Relaxed structures: Pnma PtGe(001) on Cmcm HfGe2(010)

2 cells of PtGe(001) on 3 of HfGe2(010), with [010] along [001]; the film is strained by +0.5% and −1.5% in the plane and +0.6% along its normal. The learned potential PET-MAD placed the film on the substrate, for up to three pairs of terminations. DFT then relaxed up to 6 Å on each side of the interface, with the rest of the substrate held and the rest of the film rigid, and the same atoms of each slab alone.

The interface (40 Ge, 12 Hf and 16 Pt atoms), relaxed in r2SCAN+rVV10:
68
Lattice="3.7328 0 0 0 11.3392 0 0 0 40.32" pbc="T T F"
Ge 2.803 0.011 7.409
Ge 0.933 1.896 7.389
Ge 2.803 3.79 7.409
Ge 0.933 5.676 7.389
Ge 2.803 7.57 7.409
Ge 0.933 9.456 7.389
Hf 2.8 1.889 9.697
Hf 2.8 5.669 9.697
Hf 2.8 9.449 9.697
Ge 0.933 3.778 10.058
Ge 0.933 7.558 10.058
Ge 0.933 11.338 10.058
Ge 2.8 0 11.952
Ge 2.8 3.78 11.952
Ge 2.8 7.559 11.952
Hf 0.933 1.89 12.648
Hf 0.933 5.67 12.648
Hf 0.933 9.449 12.648
Ge 0.933 0 14.797
Ge 2.8 1.89 14.806
Ge 0.933 3.78 14.797
Ge 2.8 5.67 14.806
Ge 0.933 7.559 14.797
Ge 2.8 9.449 14.806
Hf 2.8 3.793 16.929
Hf 2.8 7.611 17.007
Hf 2.8 11.277 16.987
Ge 0.934 1.863 17.482
Ge 0.934 5.68 17.584
Ge 0.934 9.486 18.043
Ge 2.801 1.826 19.268
Ge 2.801 5.627 19.457
Hf 0.934 3.752 19.935
Hf 0.935 7.512 19.978
Hf 0.935 0.034 20.228
Ge 2.802 9.462 20.411
Ge 2.805 1.733 21.846
Ge 2.803 7.274 21.974
Pt 0.936 9.213 22.425
Pt 0.94 3.397 22.554
Pt 0.938 0.609 23.19
Pt 0.937 6.249 23.184
Ge 2.805 4.497 23.8
Ge 2.804 10.232 23.762
Ge 0.938 8.078 24.866
Ge 0.939 2.368 24.968
Pt 2.804 6.296 25.524
Pt 2.805 0.613 25.565
Pt 2.805 9.105 26.226
Pt 2.807 3.469 26.295
Ge 0.939 5.225 26.882
Ge 0.939 10.867 26.875
Ge 2.805 1.684 27.97
Ge 2.805 7.354 27.97
Pt 0.94 3.427 28.635
Pt 0.94 9.097 28.635
Pt 0.934 0.594 29.272
Pt 0.934 6.264 29.272
Ge 2.805 4.561 29.931
Ge 2.805 10.23 29.931
Ge 0.935 2.313 31.099
Ge 0.935 7.983 31.099
Pt 2.798 0.626 31.743
Pt 2.798 6.296 31.743
Pt 2.798 3.516 32.196
Pt 2.798 9.185 32.196
Ge 0.937 5.156 32.986
Ge 0.937 10.826 32.986

The strained slab of Pnma PtGe(001) alone (16 Ge and 16 Pt atoms), relaxed in r2SCAN+rVV10:
32
Lattice="3.7328 0 0 0 11.3392 0 0 0 25.6" pbc="T T F"
Ge 2.805 1.775 7.107
Ge 2.805 7.446 7.11
Pt 0.938 3.438 8.099
Pt 0.938 9.107 8.098
Pt 0.938 0.687 8.452
Pt 0.938 6.356 8.453
Ge 2.804 4.672 9.038
Ge 2.804 10.342 9.038
Ge 0.939 2.344 10.311
Ge 0.939 8.014 10.312
Pt 2.805 0.62 10.929
Pt 2.805 6.289 10.929
Pt 2.807 3.435 11.637
Pt 2.807 9.105 11.637
Ge 0.939 5.192 12.241
Ge 0.939 10.862 12.241
Ge 2.807 1.677 13.352
Ge 2.807 7.347 13.352
Pt 0.942 3.42 14.017
Pt 0.942 9.089 14.017
Pt 0.936 0.587 14.653
Pt 0.936 6.257 14.653
Ge 2.807 4.553 15.313
Ge 2.807 10.223 15.313
Ge 0.936 2.306 16.48
Ge 0.936 7.976 16.48
Pt 2.8 0.619 17.125
Pt 2.8 6.289 17.125
Pt 2.8 3.509 17.577
Pt 2.8 9.178 17.577
Ge 0.939 5.149 18.368
Ge 0.939 10.819 18.368

The interface (40 Ge, 12 Hf and 16 Pt atoms), relaxed in r2SCAN+rVV10:
68
Lattice="3.7328 0 0 0 11.3392 0 0 0 40.32" pbc="T T F"
Ge 0.933 1.887 7.405
Ge 0.933 5.667 7.405
Ge 0.933 9.447 7.405
Hf 2.797 3.778 7.565
Hf 2.797 7.557 7.565
Hf 2.797 11.337 7.565
Ge 2.798 1.887 9.535
Ge 2.798 5.667 9.535
Ge 2.798 9.447 9.535
Hf 0.933 3.775 10.259
Hf 0.933 7.555 10.259
Hf 0.933 11.335 10.259
Ge 2.8 0 12.397
Ge 0.933 1.89 12.389
Ge 2.8 3.78 12.397
Ge 0.933 5.67 12.389
Ge 2.8 7.559 12.397
Ge 0.933 9.449 12.389
Hf 2.8 1.89 14.546
Hf 2.8 5.67 14.546
Hf 2.8 9.449 14.546
Ge 0.933 0 15.242
Ge 0.933 3.78 15.242
Ge 0.933 7.559 15.242
Ge 2.806 7.559 17.048
Ge 2.814 3.794 17.056
Ge 2.778 11.31 17.068
Hf 0.922 1.886 17.664
Hf 0.972 5.676 17.744
Hf 0.897 9.435 17.752
Ge 2.797 1.949 19.726
Ge 0.947 0.011 19.88
Ge 2.864 5.555 19.872
Ge 0.987 7.626 19.854
Ge 2.735 9.53 20.123
Ge 0.982 3.757 20.19
Ge 3.615 1.23 21.995
Ge 3.433 6.748 21.983
Pt 2.017 8.746 22.47
Pt 1.373 3.125 22.666
Pt 1.818 0.27 23.391
Pt 1.505 5.947 23.45
Ge 3.724 9.908 23.781
Ge 3.325 4.229 23.876
Ge 1.669 7.837 24.94
Ge 1.605 2.107 24.993
Pt 3.584 0.264 25.689
Pt 3.435 5.958 25.703
Pt 3.534 8.792 26.32
Pt 3.459 3.119 26.356
Ge 1.586 4.901 26.987
Ge 1.695 10.562 26.982
Ge 3.504 1.369 28.073
Ge 3.504 7.038 28.073
Pt 1.639 3.111 28.738
Pt 1.639 8.78 28.738
Pt 1.634 0.278 29.374
Pt 1.634 5.948 29.374
Ge 3.505 4.245 30.034
Ge 3.505 9.914 30.034
Ge 1.634 1.997 31.202
Ge 1.634 7.667 31.202
Pt 3.498 0.31 31.846
Pt 3.498 5.98 31.846
Pt 3.498 3.2 32.299
Pt 3.498 8.869 32.299
Ge 1.636 4.84 33.089
Ge 1.636 10.51 33.089
